Relaxed structures: P4/mbm Nb3Si2(110) on Pm-3m KMgF3(110)

2 cells of Nb3Si2(110) on 3 of KMgF3(110), with [001] along [1-11]; the film is strained by +1.8% and −2.2% in the plane and +0.3% along its normal. The learned potential PET-MAD placed the film on the substrate, for up to three pairs of terminations. DFT then relaxed up to 6 Å on each side of the interface, with the rest of the substrate held and the rest of the film rigid, and the same atoms of each slab alone.

The interface (63 F, 21 K, 21 Mg, 36 Nb and 24 Si atoms), relaxed in r2SCAN+rVV10:
165
Lattice="3.95 5.5861 0 -7.9 5.5861 0 0 0 48" pbc="T T F"
F -1.975 4.186 7.117
F 1.975 4.186 7.117
F -1.975 9.772 7.117
K -3.949 5.454 8.119
K 0.001 5.454 8.119
K -3.949 11.04 8.119
F 0 2.564 8.301
F -3.95 8.15 8.301
F 0 8.15 8.301
Mg -1.974 2.843 8.411
Mg 1.976 2.843 8.411
Mg -1.974 8.429 8.411
F -5.926 6.857 9.594
F -1.976 6.857 9.594
F 1.974 6.857 9.594
F -1.977 4.09 9.858
F 1.973 4.09 9.858
F -1.977 9.676 9.858
F 0.001 0.011 11.139
Mg -5.924 5.579 11.126
F -3.95 5.598 11.139
Mg -1.974 5.579 11.126
F 0 5.598 11.139
Mg 1.976 5.579 11.126
K 0 2.759 11.168
K -3.95 8.346 11.168
K 0 8.346 11.168
F -1.975 1.397 12.543
F -5.925 4.19 12.543
F -1.975 4.19 12.543
F 1.975 4.19 12.543
F -5.925 6.983 12.543
F -1.975 6.983 12.543
K 0 0 13.94
F -3.95 2.793 13.94
Mg -1.975 2.793 13.94
F 0 2.793 13.94
Mg 1.975 2.793 13.94
K -3.95 5.586 13.94
K 0 5.586 13.94
F -3.95 8.379 13.94
Mg -1.975 8.379 13.94
F -1.975 1.397 15.336
F -5.925 4.19 15.336
F -1.975 4.19 15.336
F 1.975 4.19 15.336
F -5.925 6.983 15.336
F -1.975 6.983 15.336
F 0 0 16.733
K -3.95 2.793 16.733
K 0 2.793 16.733
Mg -5.925 5.586 16.733
F -3.95 5.586 16.733
Mg -1.975 5.586 16.733
F 0 5.586 16.733
Mg 1.975 5.586 16.733
K -3.95 8.379 16.733
F -1.975 1.397 18.13
F -5.925 4.19 18.13
F -1.975 4.19 18.13
F 1.975 4.19 18.13
F -5.925 6.983 18.13
F -1.975 6.983 18.13
K 0 0 19.526
F -3.95 2.793 19.526
Mg -1.975 2.793 19.526
F 0 2.793 19.526
Mg 1.975 2.793 19.526
K -3.95 5.586 19.526
K 0 5.586 19.526
F -3.95 8.379 19.526
Mg -1.975 8.379 19.526
F -1.978 4.208 20.899
F 1.975 4.198 20.917
F -5.926 6.977 20.934
F -1.98 6.99 20.947
F -1.973 9.759 20.945
F -1.972 1.413 20.951
K -3.922 2.787 22.349
K -0.028 2.798 22.326
Mg -5.927 5.562 22.329
F -3.956 5.588 22.341
Mg -1.97 5.57 22.338
F 0.008 5.591 22.318
Mg 1.968 5.589 22.337
K -3.958 8.357 22.304
F -3.957 11.159 22.312
F -1.98 4.133 23.655
F 1.979 4.138 23.691
F -5.96 6.91 23.744
F -1.919 6.92 23.783
F 1.967 6.958 23.836
F -2.004 9.788 23.804
F -0.003 2.827 25.034
K 3.84 5.555 25.026
F -3.94 8.262 25.004
F -3.95 2.877 25.09
Mg -5.966 8.287 25.07
Mg -1.969 8.333 25.096
K -3.974 5.608 25.206
K 0.148 5.604 25.162
Mg -1.96 2.929 25.25
F -1.874 4.67 26.223
F 2.231 4.055 26.406
F -1.782 7.467 26.8
Si -6.57 6.312 27.718
Si -4.833 9.09 27.936
Nb -1.798 4.752 28.32
Nb 0.097 7.649 28.381
Nb -0.885 2.072 28.834
Nb -2.84 7.72 28.791
Nb -4.745 4.867 28.983
Nb 1.044 4.96 29.015
Nb -5.804 7.695 29.813
Nb -3.792 10.5 29.761
Si -2.801 3.441 30.15
Si -0.944 6.295 30.138
Si 0.095 1.421 31.314
Si -5.779 5.575 31.349
Si -3.785 8.366 31.304
Nb -0.475 3.929 31.382
Si 2.1 4.21 31.357
Nb -3.216 5.839 31.375
Nb 1.479 6.707 31.362
Nb -1.225 8.641 31.372
Si -2.837 3.488 32.547
Si -0.857 6.281 32.542
Nb -5.787 7.677 32.998
Nb -3.817 10.475 32.995
Nb -0.856 2.092 33.733
Nb -4.806 4.885 33.73
Nb 1.119 4.885 33.733
Nb -2.831 7.678 33.73
Nb -1.845 4.885 34.476
Nb 0.13 7.678 34.476
Si -6.781 6.281 34.909
Si -4.806 9.074 34.909
Si -1.835 2.801 36.114
Nb 0.745 3.055 36.115
Si -3.831 4.178 36.114
Si 0.14 5.594 36.114
Nb 2.72 5.848 36.115
Nb -4.434 6.715 36.114
Si -1.856 6.972 36.114
Nb -2.459 9.508 36.114
Si -6.781 6.281 37.317
Si -4.806 9.074 37.317
Nb -1.846 4.886 37.708
Nb 0.129 7.679 37.708
Nb -0.857 2.092 38.488
Nb -4.805 4.884 38.492
Nb 1.118 4.885 38.488
Nb -2.83 7.678 38.492
Nb -5.795 7.679 39.25
Nb -3.82 10.472 39.25
Si -2.831 3.486 39.755
Si -0.856 6.279 39.755
Nb -0.414 3.873 40.568
Nb -3.273 5.895 40.572
Nb 1.561 6.666 40.568
Nb -1.299 8.688 40.572
Si 0.138 1.388 40.965
Si 2.113 4.181 40.965
Si -5.803 5.589 40.96
Si -3.828 8.382 40.96

The strained slab of P4/mbm Nb3Si2(110) alone (36 Nb and 24 Si atoms), relaxed in r2SCAN+rVV10:
60
Lattice="3.95 5.5861 0 -7.9 5.5861 0 0 0 26.88" pbc="T T F"
Si -6.788 6.233 6.864
Si -4.814 9.026 6.864
Nb -1.853 4.837 7.429
Nb 0.122 7.63 7.429
Nb -0.879 2.054 7.944
Nb -4.799 4.826 7.944
Nb 1.096 4.847 7.944
Nb -2.824 7.619 7.944
Nb -5.804 7.631 8.831
Nb -3.83 10.425 8.83
Si -2.839 3.44 9.192
Si -0.864 6.233 9.192
Si 0.096 1.364 10.362
Nb -0.494 3.876 10.431
Si 2.071 4.158 10.362
Si -5.777 5.517 10.36
Nb -3.212 5.798 10.428
Nb 1.481 6.67 10.431
Si -3.802 8.311 10.36
Nb -1.236 8.591 10.428
Si -2.841 3.441 11.582
Si -0.866 6.234 11.582
Nb -5.803 7.63 12.03
Nb -3.827 10.423 12.03
Nb -0.866 2.045 12.765
Nb -4.815 4.838 12.762
Nb 1.109 4.838 12.765
Nb -2.84 7.631 12.762
Nb -1.854 4.838 13.508
Nb 0.121 7.631 13.508
Si -6.79 6.233 13.941
Si -4.816 9.026 13.941
Si -1.845 2.753 15.146
Nb 0.735 3.007 15.147
Si -3.84 4.131 15.146
Si 0.13 5.547 15.146
Nb 2.71 5.8 15.147
Nb -4.444 6.667 15.146
Si -1.865 6.924 15.146
Nb -2.469 9.46 15.146
Si -6.79 6.234 16.349
Si -4.816 9.027 16.349
Nb -1.855 4.838 16.74
Nb 0.12 7.631 16.74
Nb -0.867 2.045 17.52
Nb -4.815 4.837 17.524
Nb 1.108 4.838 17.52
Nb -2.84 7.63 17.524
Nb -5.805 7.632 18.282
Nb -3.83 10.425 18.282
Si -2.841 3.439 18.787
Si -0.866 6.232 18.787
Nb -0.424 3.826 19.6
Nb -3.283 5.848 19.604
Nb 1.551 6.619 19.6
Nb -1.308 8.641 19.604
Si 0.128 1.34 19.997
Si 2.103 4.133 19.997
Si -5.813 5.542 19.992
Si -3.838 8.335 19.992

The interface (63 F, 21 K, 21 Mg, 36 Nb and 24 Si atoms), relaxed in r2SCAN+rVV10:
165
Lattice="3.95 5.5861 0 -7.9 5.5861 0 0 0 48" pbc="T T F"
F -1.975 4.186 6.947
F 1.975 4.186 6.947
F -1.975 9.772 6.947
K -3.949 5.454 7.949
K 0.001 5.454 7.949
K -3.949 11.04 7.949
F 0 2.564 8.131
F -3.95 8.15 8.131
F 0 8.15 8.131
Mg -1.974 2.843 8.241
Mg 1.976 2.843 8.241
Mg -1.974 8.429 8.241
F -5.926 6.857 9.424
F -1.976 6.857 9.424
F 1.974 6.857 9.424
F -1.977 4.09 9.688
F 1.973 4.09 9.688
F -1.977 9.676 9.688
F 0.001 0.011 10.969
K 0 2.759 10.998
Mg -5.924 5.579 10.956
F -3.95 5.598 10.969
Mg -1.974 5.579 10.956
F 0 5.598 10.969
Mg 1.976 5.579 10.956
K -3.95 8.346 10.998
K 0 8.346 10.998
F -1.975 1.397 12.373
F -5.925 4.19 12.373
F -1.975 4.19 12.373
F 1.975 4.19 12.373
F -5.925 6.983 12.373
F -1.975 6.983 12.373
K 0 0 13.77
F -3.95 2.793 13.77
Mg -1.975 2.793 13.77
F 0 2.793 13.77
Mg 1.975 2.793 13.77
K -3.95 5.586 13.77
K 0 5.586 13.77
F -3.95 8.379 13.77
Mg -1.975 8.379 13.77
F -1.975 1.397 15.166
F -5.925 4.19 15.166
F -1.975 4.19 15.166
F 1.975 4.19 15.166
F -5.925 6.983 15.166
F -1.975 6.983 15.166
F 0 0 16.563
K -3.95 2.793 16.563
K 0 2.793 16.563
Mg -5.925 5.586 16.563
F -3.95 5.586 16.563
Mg -1.975 5.586 16.563
F 0 5.586 16.563
Mg 1.975 5.586 16.563
K -3.95 8.379 16.563
F -1.975 1.397 17.959
F -5.925 4.19 17.959
F -1.975 4.19 17.959
F 1.975 4.19 17.959
F -5.925 6.983 17.959
F -1.975 6.983 17.959
K 0 0 19.356
F -3.95 2.793 19.356
Mg -1.975 2.793 19.356
F 0 2.793 19.356
Mg 1.975 2.793 19.356
K -3.95 5.586 19.356
K 0 5.586 19.356
F -3.95 8.379 19.356
Mg -1.975 8.379 19.356
F -5.932 4.212 20.737
F -1.97 4.236 20.707
F 1.979 4.208 20.74
F -1.972 1.422 20.788
F -5.925 7.002 20.791
F -1.977 7.018 20.792
K 0.002 2.781 22.124
F -0.007 0.024 22.174
Mg -5.931 5.574 22.174
F -3.946 5.591 22.156
Mg -1.965 5.604 22.166
F 0.006 5.608 22.153
Mg 1.974 5.584 22.162
K -3.928 8.365 22.168
K -0.02 8.382 22.159
F -1.933 4.092 23.391
F 1.985 4.114 23.494
F -2.032 9.712 23.498
F -5.874 6.895 23.656
F 1.943 6.887 23.672
F -1.973 6.955 23.7
F -0.002 2.58 24.89
F -3.94 2.811 24.865
Mg -1.971 2.848 24.896
Mg 1.955 2.776 24.906
K -3.87 5.584 24.899
K 0.012 5.589 24.972
K 3.807 5.504 25.051
F -3.949 8.303 25.109
Mg -1.946 8.549 25.086
F -1.904 4.384 25.985
F -5.919 4.717 26.091
F 1.874 4.121 26.222
Si 0.876 6.745 28.014
Si -1.092 7.988 27.997
Si -1.114 3.899 28.09
Si -3.094 5.314 28.159
Nb 1.399 4.212 28.348
Nb -5.605 4.946 28.3
Nb -3.606 7.758 28.427
Nb -0.579 1.467 28.473
Si -6.038 7.372 29.196
Si -4.065 10.19 29.199
Nb -3.104 3.215 29.77
Nb -1.09 5.968 29.785
Nb -0.11 3.184 30.537
Nb -4.084 6.013 30.526
Nb 1.853 5.995 30.496
Nb -2.088 8.783 30.476
Nb -7.019 5.98 31.256
Nb -5.06 8.792 31.252
Si -2.099 4.594 31.68
Si -0.119 7.39 31.683
Nb -1.719 2.234 32.887
Si 0.859 2.491 32.887
Nb -4.44 4.16 32.888
Nb 0.256 5.027 32.887
Si 2.834 5.284 32.887
Si -5.045 6.699 32.886
Nb -2.465 6.953 32.888
Si -3.07 9.492 32.886
Si -2.091 4.593 34.093
Si -0.115 7.386 34.093
Nb -7.031 5.99 34.525
Nb -5.056 8.783 34.525
Nb -0.116 3.198 35.27
Nb -4.066 5.991 35.267
Nb 1.859 5.991 35.27
Nb -2.091 8.784 35.267
Nb -3.078 3.196 35.993
Nb -1.103 5.989 35.993
Si -6.043 7.386 36.429
Si -4.067 10.179 36.429
Nb -0.482 1.36 37.597
Si -1.081 3.88 37.648
Nb 1.493 4.154 37.597
Nb -5.676 5.033 37.593
Si -3.104 5.31 37.642
Si 0.894 6.673 37.648
Nb -3.701 7.826 37.593
Si -1.129 8.103 37.642
Si -6.038 7.383 38.796
Si -4.064 10.176 38.796
Nb -3.087 3.203 39.173
Nb -1.112 5.996 39.173
Nb -0.08 3.168 40.033
Nb -4.095 6.004 40.033
Nb 1.895 5.961 40.033
Nb -2.119 8.797 40.033
Nb -7.029 5.987 40.562
Nb -5.054 8.78 40.562
Si -2.082 4.589 41.149
Si -0.107 7.382 41.149

The strained slab of P4/mbm Nb3Si2(110) alone (36 Nb and 24 Si atoms), relaxed in r2SCAN+rVV10:
60
Lattice="3.95 5.5861 0 -7.9 5.5861 0 0 0 26.88" pbc="T T F"
Si -1.134 3.978 6.858
Si -3.04 5.326 6.857
Si 0.841 6.771 6.858
Si -1.065 8.119 6.857
Nb -0.592 1.5 7.278
Nb 1.384 4.293 7.279
Nb -5.557 5.011 7.279
Nb -3.582 7.804 7.279
Si -6.037 7.445 8.034
Si -4.062 10.239 8.034
Nb -3.074 3.256 8.652
Nb -1.099 6.049 8.653
Nb -0.115 3.257 9.342
Nb -4.059 6.047 9.342
Nb 1.86 6.05 9.342
Nb -2.084 8.84 9.342
Nb -7.024 6.049 10.116
Nb -5.05 8.842 10.115
Si -2.087 4.652 10.534
Si -0.112 7.445 10.534
Nb -1.714 2.292 11.735
Si 0.864 2.549 11.735
Nb -4.435 4.218 11.736
Nb 0.261 5.085 11.735
Si 2.84 5.342 11.735
Si -5.04 6.757 11.734
Nb -2.46 7.011 11.736
Si -3.065 9.55 11.734
Si -2.085 4.651 12.941
Si -0.11 7.444 12.941
Nb -7.025 6.048 13.373
Nb -5.05 8.841 13.373
Nb -0.111 3.256 14.118
Nb -4.061 6.049 14.115
Nb 1.864 6.049 14.118
Nb -2.086 8.842 14.115
Nb -3.073 3.254 14.841
Nb -1.098 6.047 14.841
Si -6.037 7.444 15.277
Si -4.062 10.237 15.277
Nb -0.477 1.419 16.445
Nb 1.498 4.212 16.445
Nb -5.671 5.092 16.441
Nb -3.696 7.885 16.441
Si -1.076 3.938 16.496
Si -3.099 5.369 16.49
Si 0.899 6.731 16.496
Si -1.124 8.162 16.49
Si -6.033 7.441 17.644
Si -4.058 10.234 17.644
Nb -3.082 3.261 18.021
Nb -1.107 6.054 18.021
Nb -0.075 3.226 18.881
Nb 1.9 6.019 18.881
Nb -4.089 6.063 18.881
Nb -2.114 8.856 18.881
Nb -7.024 6.045 19.409
Nb -5.049 8.839 19.409
Si -2.077 4.647 19.997
Si -0.102 7.44 19.997

The interface (63 F, 21 K, 21 Mg, 36 Nb and 24 Si atoms), relaxed in r2SCAN+rVV10:
165
Lattice="3.95 5.5861 0 -7.9 5.5861 0 0 0 48" pbc="T T F"
F -1.975 4.186 6.547
F 1.975 4.186 6.547
F -1.975 9.772 6.547
K -3.949 5.454 7.549
K 0.001 5.454 7.549
K -3.949 11.04 7.549
F 0 2.564 7.731
F -3.95 8.15 7.731
F 0 8.15 7.731
Mg -1.974 2.843 7.841
Mg 1.976 2.843 7.841
Mg -1.974 8.429 7.841
F -5.926 6.857 9.024
F -1.976 6.857 9.024
F 1.974 6.857 9.024
F -1.977 4.09 9.288
F 1.973 4.09 9.288
F -1.977 9.676 9.288
F 0.001 0.011 10.569
K 0 2.759 10.598
Mg -5.924 5.579 10.556
F -3.95 5.598 10.569
Mg -1.974 5.579 10.556
F 0 5.598 10.569
Mg 1.976 5.579 10.556
K -3.95 8.346 10.598
K 0 8.346 10.598
F -1.975 1.397 11.973
F -5.925 4.19 11.973
F -1.975 4.19 11.973
F 1.975 4.19 11.973
F -5.925 6.983 11.973
F -1.975 6.983 11.973
K 0 0 13.37
F -3.95 2.793 13.37
Mg -1.975 2.793 13.37
F 0 2.793 13.37
Mg 1.975 2.793 13.37
K -3.95 5.586 13.37
K 0 5.586 13.37
F -3.95 8.379 13.37
Mg -1.975 8.379 13.37
F -1.975 1.397 14.767
F -5.925 4.19 14.767
F -1.975 4.19 14.767
F 1.975 4.19 14.767
F -5.925 6.983 14.767
F -1.975 6.983 14.767
F 0 0 16.163
K -3.95 2.793 16.163
K 0 2.793 16.163
Mg -5.925 5.586 16.163
F -3.95 5.586 16.163
Mg -1.975 5.586 16.163
F 0 5.586 16.163
Mg 1.975 5.586 16.163
K -3.95 8.379 16.163
F -1.975 1.397 17.559
F -5.925 4.19 17.559
F -1.975 4.19 17.559
F 1.975 4.19 17.559
F -5.925 6.983 17.559
F -1.975 6.983 17.559
K 0 0 18.956
F -3.95 2.793 18.956
Mg -1.975 2.793 18.956
F 0 2.793 18.956
Mg 1.975 2.793 18.956
K -3.95 5.586 18.956
K 0 5.586 18.956
F -3.95 8.379 18.956
Mg -1.975 8.379 18.956
F -5.928 4.219 20.328
F -1.98 4.225 20.325
F 1.978 4.222 20.33
F -1.975 1.43 20.387
F -5.925 7.017 20.405
F -1.979 7.013 20.404
K -0.017 2.789 21.722
F -0.003 5.603 21.748
Mg 1.993 5.605 21.75
K -3.934 8.361 21.744
F 0.006 0.026 21.76
Mg -5.925 5.575 21.78
F -3.963 5.606 21.765
Mg -2.003 5.581 21.783
K -0.009 8.38 21.762
F -2.007 4.074 23.038
F 2.02 4.145 23.057
F -1.981 9.668 23.056
F -5.93 6.866 23.308
F -1.995 6.906 23.312
F 1.976 6.915 23.275
F 0.029 2.749 24.423
K 0.021 5.568 24.38
Mg 1.964 2.846 24.454
Mg -1.954 2.845 24.586
F -4.004 8.234 24.608
Mg -2.007 8.451 24.577
F -0.003 8.236 24.697
K -3.959 11.127 24.73
K -4.073 5.566 24.875
F -1.911 4.538 25.565
F -6.023 4.298 25.76
F 1.891 4.256 25.786
Si -0.945 1.916 27.417
Si 1.114 4.759 27.417
Nb -1.5 4.517 27.659
Nb 0.434 7.275 27.72
Si -2.072 6.959 28.438
Si -4.007 4.195 28.464
Nb 0.954 2.742 29.098
Nb 2.934 5.52 29.151
Nb -5.956 5.54 29.658
Nb -4.01 8.329 29.693
Nb -2.015 2.727 29.795
Nb -0.032 5.561 29.825
Nb -3.035 5.57 30.508
Nb -1.082 8.376 30.47
Si -0.011 1.344 30.948
Si 1.935 4.125 30.958
Si -3.035 3.464 32.131
Si -5.03 4.877 32.096
Si -1.054 6.267 32.143
Si -3.047 7.676 32.105
Nb -0.441 3.727 32.163
Nb 1.541 6.521 32.169
Nb -5.609 7.387 32.167
Nb -3.648 10.184 32.167
Si -0.073 1.376 33.34
Si 1.902 4.169 33.34
Nb -3.034 5.563 33.771
Nb -1.059 8.356 33.771
Nb -2.046 2.772 34.517
Nb -5.997 5.566 34.513
Nb -0.071 5.566 34.517
Nb -4.021 8.359 34.513
Nb 0.916 2.771 35.26
Nb 2.891 5.564 35.26
Si -4.023 4.169 35.692
Si -2.048 6.962 35.692
Nb -1.678 4.605 36.843
Nb -4.409 6.538 36.843
Nb 0.297 7.398 36.843
Nb -2.434 9.331 36.843
Si -1.052 2.069 36.885
Si 0.923 4.862 36.885
Si -6.971 6.255 36.905
Si -4.996 9.048 36.905
Si -4.058 4.194 38.059
Si -2.083 6.987 38.059
Nb 0.943 2.754 38.513
Nb 2.918 5.547 38.513
Nb -2.068 2.787 39.204
Nb -0.093 5.58 39.204
Nb -6.021 5.581 39.292
Nb -4.046 8.374 39.292
Nb -3.065 5.587 39.898
Nb -1.09 8.38 39.898
Si -0.069 1.375 40.553
Si 1.906 4.168 40.553
Nb -0.618 3.858 41.303
Nb 1.357 6.651 41.303
Si -3.182 3.575 41.548
Si -1.207 6.368 41.548

The strained slab of P4/mbm Nb3Si2(110) alone (36 Nb and 24 Si atoms), relaxed in r2SCAN+rVV10:
60
Lattice="3.95 5.5861 0 -7.9 5.5861 0 0 0 28" pbc="T T F"
Si -0.959 2.068 6.934
Si 1.016 4.861 6.934
Nb -1.557 4.586 7.184
Nb 0.418 7.379 7.184
Si -4.056 4.258 7.942
Si -2.081 7.051 7.942
Nb 0.944 2.817 8.583
Nb 2.919 5.61 8.583
Nb -5.979 5.618 9.174
Nb -4.004 8.411 9.174
Nb -2.036 2.83 9.292
Nb -0.061 5.623 9.292
Nb -3.079 5.661 9.982
Nb -1.104 8.454 9.982
Si -0.044 1.421 10.429
Si 1.931 4.214 10.429
Si -3.052 3.548 11.619
Nb -0.456 3.807 11.649
Si -5.048 4.959 11.594
Si -1.077 6.341 11.619
Nb 1.519 6.6 11.649
Si -3.073 7.752 11.594
Nb -5.638 7.471 11.65
Nb -3.663 10.264 11.65
Si -0.094 1.456 12.825
Si 1.881 4.25 12.825
Nb -3.055 5.644 13.256
Nb -1.08 8.437 13.256
Nb -2.067 2.853 14.001
Nb -6.018 5.646 13.998
Nb -0.092 5.646 14.001
Nb -4.043 8.439 13.998
Nb 0.895 2.852 14.744
Nb 2.87 5.645 14.744
Si -4.044 4.249 15.177
Si -2.069 7.042 15.177
Nb -1.699 4.685 16.328
Nb -4.43 6.618 16.327
Nb 0.276 7.478 16.328
Nb -2.455 9.412 16.327
Si -1.073 2.149 16.37
Si 0.902 4.942 16.37
Si -6.992 6.336 16.39
Si -5.017 9.129 16.39
Si -4.079 4.275 17.544
Si -2.104 7.068 17.544
Nb 0.922 2.834 17.998
Nb 2.897 5.627 17.998
Nb -2.089 2.867 18.689
Nb -0.114 5.66 18.689
Nb -6.043 5.661 18.777
Nb -4.067 8.454 18.777
Nb -3.086 5.667 19.383
Nb -1.111 8.46 19.383
Si -0.09 1.455 20.037
Si 1.885 4.248 20.037
Nb -0.639 3.939 20.788
Nb 1.336 6.732 20.788
Si -3.203 3.656 21.033
Si -1.228 6.449 21.033
